Relaxed structures: F-43m CdS(111)A on I222 Ag2BaSnS4(100)

8 cells of CdS(111)A on 2 of Ag2BaSnS4(100), with [10-1] along [001]; the film is strained by −0.4% and −2.4% in the plane and +1.4% along its normal. The learned potential PET-MAD placed the film on the substrate, for up to three pairs of terminations. DFT then relaxed up to 6 Å on each side of the interface, with the rest of the substrate held and the rest of the film rigid, and the same atoms of each slab alone.

The strained slab of F-43m CdS(111)A alone (56 Cd and 56 S atoms), relaxed in r2SCAN+rVV10:
112
Lattice="0 8.0893 0 -14.3004 0 0 0 0 38.4" pbc="T T F"
S -13.305 5.525 7.578
S -6.155 5.525 7.578
Cd -7.232 3.8 9.135
Cd -0.082 3.801 9.135
Cd -7.233 7.247 9.136
Cd -0.083 7.247 9.137
Cd -11.286 5.525 9.171
Cd -4.136 5.525 9.171
Cd -10.643 1.481 9.92
S -8.218 1.479 9.908
Cd -3.493 1.481 9.92
S -1.068 1.479 9.908
S -8.873 5.522 10.112
S -1.723 5.523 10.112
S -12.103 3.401 10.282
S -4.953 3.401 10.282
S -12.103 7.649 10.282
S -4.953 7.649 10.282
Cd -8.447 1.472 12.588
Cd -1.296 1.472 12.588
Cd -8.513 5.517 12.625
Cd -1.363 5.517 12.625
Cd -12.06 3.502 12.769
Cd -4.91 3.502 12.769
Cd -12.06 7.532 12.768
Cd -4.91 7.532 12.768
S -13.276 1.472 13.579
S -6.126 1.472 13.579
S -9.701 3.495 13.579
S -2.551 3.495 13.579
S -13.276 5.517 13.579
S -6.126 5.517 13.579
S -9.701 7.539 13.579
S -2.551 7.539 13.579
Cd -13.254 1.472 16.111
Cd -6.103 1.472 16.111
Cd -9.679 3.495 16.111
Cd -2.528 3.495 16.111
Cd -13.254 5.517 16.111
Cd -6.103 5.517 16.111
Cd -9.679 7.539 16.111
Cd -2.528 7.539 16.111
S -10.893 1.472 17.009
S -3.743 1.472 17.009
S -7.318 3.495 17.009
S -0.168 3.495 17.009
S -10.893 5.517 17.009
S -3.743 5.517 17.009
S -7.318 7.539 17.009
S -0.168 7.539 17.009
Cd -10.87 1.472 19.541
Cd -3.72 1.472 19.541
Cd -7.295 3.495 19.541
Cd -0.145 3.495 19.541
Cd -10.87 5.517 19.541
Cd -3.72 5.517 19.541
Cd -7.295 7.539 19.541
Cd -0.145 7.539 19.541
S -8.509 1.472 20.439
S -1.359 1.472 20.439
S -12.085 3.495 20.439
S -4.934 3.495 20.439
S -8.509 5.517 20.439
S -1.359 5.517 20.439
S -12.085 7.539 20.439
S -4.934 7.539 20.439
Cd -8.487 1.472 22.972
Cd -1.337 1.472 22.972
Cd -12.062 3.495 22.972
Cd -4.912 3.495 22.972
Cd -8.487 5.517 22.972
Cd -1.337 5.517 22.972
Cd -12.062 7.539 22.972
Cd -4.912 7.539 22.972
S -13.276 1.472 23.87
S -6.126 1.472 23.87
S -9.701 3.495 23.87
S -2.551 3.495 23.87
S -13.276 5.517 23.87
S -6.126 5.517 23.87
S -9.701 7.539 23.87
S -2.551 7.539 23.87
Cd -13.288 1.478 26.403
Cd -6.148 1.479 26.393
Cd -9.735 3.488 26.404
Cd -2.582 3.517 26.404
Cd -13.298 5.523 26.393
Cd -6.138 5.523 26.403
Cd -2.584 7.532 26.404
Cd -9.732 7.562 26.404
S -10.943 1.48 27.264
S -3.778 1.481 27.302
S -7.372 3.509 27.297
S -0.22 3.493 27.297
S -10.928 5.526 27.302
S -3.793 5.524 27.264
S -7.37 7.537 27.297
S -0.222 7.554 27.297
Cd -10.966 1.486 29.824
Cd -4.251 1.492 29.782
Cd -7.192 3.15 29.795
Cd -0.03 3.854 29.793
Cd -11.402 5.537 29.782
Cd -3.816 5.531 29.824
Cd -0.041 7.194 29.795
Cd -7.18 7.898 29.793
S -8.65 1.474 30.807
S -12.151 3.46 30.824
S -5.015 3.563 30.824
S -1.5 5.519 30.807
S -5 7.505 30.824
S -12.165 7.608 30.824

The interface (28 Ag, 14 Ba, 56 Cd, 112 S and 14 Sn atoms), relaxed in r2SCAN+rVV10:
224
Lattice="0 8.0893 0 -14.3004 0 0 0 0 61.44" pbc="T T F"
S -9.349 1.542 6.918
S -2.199 1.542 6.918
S -12.104 6.558 6.912
S -4.954 6.558 6.912
Sn -10.726 0.003 8.101
Sn -3.576 0.003 8.101
Ag -7.352 1.439 8.41
Ag -0.202 1.439 8.41
Ag -14.095 6.648 8.411
Ag -6.945 6.648 8.411
Ba -10.728 4.049 8.471
Ba -3.578 4.049 8.471
S -12.233 1.328 9.534
S -5.083 1.328 9.534
S -9.223 6.768 9.537
S -2.073 6.768 9.537
S -8.611 2.674 10.428
S -1.461 2.674 10.428
S -12.846 5.421 10.431
S -5.696 5.421 10.431
Ag -10.786 1.654 11.672
Ag -3.636 1.654 11.672
Sn -7.152 4.045 11.725
Sn -0.001 4.045 11.725
Ag -10.67 6.452 11.67
Ag -3.519 6.452 11.67
Ba -7.151 0.001 11.829
Ba -0.001 0.001 11.829
S -12.909 2.666 13.131
S -5.759 2.666 13.131
S -8.541 5.423 13.131
S -1.391 5.423 13.131
S -9.334 1.379 13.772
S -2.184 1.379 13.772
S -12.116 6.71 13.772
S -4.966 6.71 13.772
Sn -10.725 0 15.163
Sn -3.575 0 15.163
Ag -7.15 2.521 15.163
Ag 0 2.521 15.163
Ba -10.725 4.045 15.163
Ba -3.575 4.045 15.163
Ag -7.15 5.568 15.163
Ag 0 5.568 15.163
S -12.116 1.379 16.553
S -4.966 1.379 16.553
S -9.334 6.71 16.553
S -2.184 6.71 16.553
S -8.541 2.666 17.195
S -1.391 2.666 17.195
S -12.909 5.423 17.195
S -5.759 5.423 17.195
Ba -7.15 0 18.585
Ba 0 0 18.585
Ag -10.725 1.523 18.585
Ag -3.575 1.523 18.585
Sn -7.15 4.045 18.585
Sn 0 4.045 18.585
Ag -10.725 6.566 18.585
Ag -3.575 6.566 18.585
S -12.909 2.666 19.976
S -5.759 2.666 19.976
S -8.541 5.423 19.976
S -1.391 5.423 19.976
S -9.334 1.379 20.618
S -2.184 1.379 20.618
S -12.116 6.71 20.618
S -4.966 6.71 20.618
Sn -10.725 0 22.008
Sn -3.575 0 22.008
Ag -7.15 2.521 22.008
Ag 0 2.521 22.008
Ba -10.725 4.045 22.008
Ba -3.575 4.045 22.008
Ag -7.15 5.568 22.008
Ag 0 5.568 22.008
S -12.116 1.379 23.398
S -4.966 1.379 23.398
S -9.334 6.71 23.398
S -2.184 6.71 23.398
S -8.541 2.666 24.04
S -1.391 2.666 24.04
S -12.909 5.423 24.04
S -5.759 5.423 24.04
Ba -7.14 0.005 25.327
Ba -0.014 0.001 25.341
Ag -3.572 2.189 25.448
Ag -3.593 5.888 25.443
Ag -10.699 2.068 25.455
Sn -14.294 4.04 25.453
Sn -7.156 4.048 25.454
Ag -10.754 5.985 25.46
S -12.817 2.718 26.791
S -5.681 2.75 26.812
S -8.633 5.369 26.787
S -1.466 5.377 26.78
S -9.269 1.416 27.607
S -2.124 1.514 27.593
S -12.222 6.622 27.612
S -5.017 6.696 27.583
Ag -14.244 1.458 28.738
Ag -7.064 1.461 28.748
Ag -7.183 6.658 28.716
Ag -0.101 6.663 28.783
Sn -3.531 0.026 28.923
Sn -10.76 8.075 28.905
Ba -10.698 3.993 29.018
Ba -3.508 4.142 29.043
S -9.242 6.621 30.042
S -12.245 1.387 30.161
S -5.034 1.458 30.155
S -2.081 6.754 30.201
Cd -12.756 0.231 32.62
Cd -5.692 0.356 32.613
S -10.537 4.117 32.718
S -3.349 4.308 32.685
Cd -9.512 6.39 32.693
Cd -2.413 2.031 32.832
Cd -5.785 4.046 32.796
Cd -12.951 4.477 32.808
S -7.318 2.185 32.922
S -6.972 6.255 32.936
S -0.041 6.45 32.864
S -14.213 2.31 32.992
S -3.348 7.926 33.143
S -10.39 0.525 33.151
Cd -10.584 4.167 35.319
Cd -3.416 4.333 35.316
Cd -14.223 6.369 35.406
Cd -7.103 2.212 35.451
Cd -7.039 6.265 35.503
Cd -10.633 0.155 35.604
Cd -3.525 0.235 35.614
Cd -14.197 2.288 35.57
S -4.701 2.341 36.33
S -11.852 6.171 36.337
S -8.232 0.185 36.409
S -1.114 0.261 36.4
S -11.83 2.243 36.387
S -8.29 4.253 36.356
S -1.124 4.335 36.35
S -4.687 6.233 36.387
Cd -8.286 0.223 38.902
Cd -1.136 0.223 38.902
Cd -11.861 2.245 38.902
Cd -4.711 2.245 38.902
Cd -8.286 4.267 38.902
Cd -1.136 4.267 38.902
Cd -11.861 6.29 38.902
Cd -4.711 6.29 38.902
S -13.075 0.223 39.8
S -5.925 0.223 39.8
S -9.5 2.245 39.8
S -2.35 2.245 39.8
S -13.075 4.267 39.8
S -5.925 4.267 39.8
S -9.5 6.29 39.8
S -2.35 6.29 39.8
Cd -13.053 0.223 42.332
Cd -5.903 0.223 42.332
Cd -9.478 2.245 42.332
Cd -2.328 2.245 42.332
Cd -13.053 4.267 42.332
Cd -5.903 4.267 42.332
Cd -9.478 6.29 42.332
Cd -2.328 6.29 42.332
S -10.692 0.223 43.23
S -3.542 0.223 43.23
S -14.267 2.245 43.23
S -7.117 2.245 43.23
S -10.692 4.267 43.23
S -3.542 4.267 43.23
S -14.267 6.29 43.23
S -7.117 6.29 43.23
Cd -10.669 0.223 45.762
Cd -3.519 0.223 45.762
Cd -14.244 2.245 45.762
Cd -7.094 2.245 45.762
Cd -10.669 4.267 45.762
Cd -3.519 4.267 45.762
Cd -14.244 6.29 45.762
Cd -7.094 6.29 45.762
S -8.309 0.223 46.66
S -1.159 0.223 46.66
S -11.884 2.245 46.66
S -4.734 2.245 46.66
S -8.309 4.267 46.66
S -1.159 4.267 46.66
S -11.884 6.29 46.66
S -4.734 6.29 46.66
Cd -8.286 0.223 49.192
Cd -1.136 0.223 49.192
Cd -11.861 2.245 49.192
Cd -4.711 2.245 49.192
Cd -8.286 4.267 49.192
Cd -1.136 4.267 49.192
Cd -11.861 6.29 49.192
Cd -4.711 6.29 49.192
S -5.925 0.223 50.033
S -9.506 2.248 50.026
S -2.356 2.243 50.024
S -13.075 4.267 50.033
S -9.506 6.288 50.024
S -2.356 6.293 50.026
S -13.078 0.223 50.212
S -5.927 4.268 50.212
Cd -5.791 0.224 52.543
Cd -2.488 2.078 52.519
Cd -9.63 2.424 52.52
Cd -12.942 4.269 52.543
Cd -9.638 6.122 52.519
Cd -2.479 6.469 52.52
Cd -13.1 0.231 52.817
Cd -5.949 4.275 52.817
S -10.651 0.228 53.509
S -7.217 2.185 53.522
S -0.075 2.315 53.511
S -3.501 4.273 53.509
S -0.067 6.229 53.522
S -7.225 6.36 53.511
S -3.609 0.225 53.681
S -10.759 4.27 53.681
Cd -8.38 0.229 54.517
Cd -1.23 4.274 54.517

The strained slab of F-43m CdS(111)A alone (56 Cd and 56 S atoms), relaxed in r2SCAN+rVV10:
112
Lattice="0 8.0893 0 -14.3004 0 0 0 0 35.84" pbc="T T F"
Cd -12.857 0.07 7.071
Cd -5.713 0.385 7.068
Cd -2.393 2.256 7.068
Cd -5.706 4.115 7.071
Cd -12.864 4.429 7.069
Cd -9.543 6.301 7.069
S -3.316 0.006 7.174
S -10.463 0.46 7.184
S -14.162 2.249 7.217
S -7.263 2.253 7.162
S -10.466 4.051 7.175
S -3.313 4.505 7.184
S -7.01 6.294 7.217
S -0.113 6.297 7.162
Cd -10.601 0.249 9.71
Cd -3.448 0.199 9.699
Cd -7.082 2.25 9.692
Cd -10.598 4.244 9.699
Cd -3.451 4.294 9.71
Cd -14.232 6.294 9.692
Cd -14.185 2.249 9.779
Cd -7.035 6.294 9.779
S -8.255 0.225 10.646
S -1.106 0.229 10.645
S -11.828 2.25 10.647
S -4.688 2.245 10.598
S -8.256 4.274 10.645
S -1.105 4.27 10.646
S -11.838 6.29 10.598
S -4.678 6.294 10.646
Cd -8.28 0.224 13.157
Cd -1.13 0.224 13.157
Cd -11.855 2.246 13.157
Cd -4.705 2.246 13.157
Cd -8.28 4.269 13.157
Cd -1.13 4.269 13.157
Cd -11.855 6.291 13.157
Cd -4.705 6.291 13.157
S -13.07 0.224 14.055
S -5.92 0.224 14.055
S -9.495 2.246 14.055
S -2.344 2.246 14.055
S -13.07 4.269 14.055
S -5.92 4.269 14.055
S -9.495 6.291 14.055
S -2.344 6.291 14.055
Cd -13.047 0.224 16.587
Cd -5.897 0.224 16.587
Cd -9.472 2.246 16.587
Cd -2.322 2.246 16.587
Cd -13.047 4.269 16.587
Cd -5.897 4.269 16.587
Cd -9.472 6.291 16.587
Cd -2.322 6.291 16.587
S -10.686 0.224 17.485
S -3.536 0.224 17.485
S -14.261 2.246 17.485
S -7.111 2.246 17.485
S -10.686 4.269 17.485
S -3.536 4.269 17.485
S -14.261 6.291 17.485
S -7.111 6.291 17.485
Cd -10.664 0.224 20.017
Cd -3.514 0.224 20.017
Cd -14.239 2.246 20.017
Cd -7.089 2.246 20.017
Cd -10.664 4.269 20.017
Cd -3.514 4.269 20.017
Cd -14.239 6.291 20.017
Cd -7.089 6.291 20.017
S -8.303 0.224 20.915
S -1.153 0.224 20.915
S -11.878 2.246 20.915
S -4.728 2.246 20.915
S -8.303 4.269 20.915
S -1.153 4.269 20.915
S -11.878 6.291 20.915
S -4.728 6.291 20.915
Cd -8.28 0.224 23.447
Cd -1.13 0.224 23.447
Cd -11.855 2.246 23.447
Cd -4.705 2.246 23.447
Cd -8.28 4.269 23.447
Cd -1.13 4.269 23.447
Cd -11.855 6.291 23.447
Cd -4.705 6.291 23.447
S -5.919 0.224 24.288
S -9.5 2.249 24.28
S -2.35 2.244 24.279
S -13.07 4.269 24.288
S -9.5 6.289 24.279
S -2.35 6.294 24.28
S -13.072 0.225 24.467
S -5.922 4.269 24.467
Cd -5.786 0.225 26.798
Cd -2.482 2.079 26.774
Cd -9.624 2.426 26.775
Cd -12.936 4.27 26.798
Cd -9.632 6.124 26.774
Cd -2.474 6.47 26.775
Cd -13.094 0.232 27.072
Cd -5.944 4.277 27.072
S -10.645 0.23 27.764
S -7.211 2.186 27.777
S -0.07 2.317 27.766
S -3.495 4.274 27.764
S -0.061 6.231 27.777
S -7.22 6.361 27.766
S -3.603 0.227 27.936
S -10.753 4.272 27.936
Cd -8.374 0.231 28.772
Cd -1.224 4.275 28.772
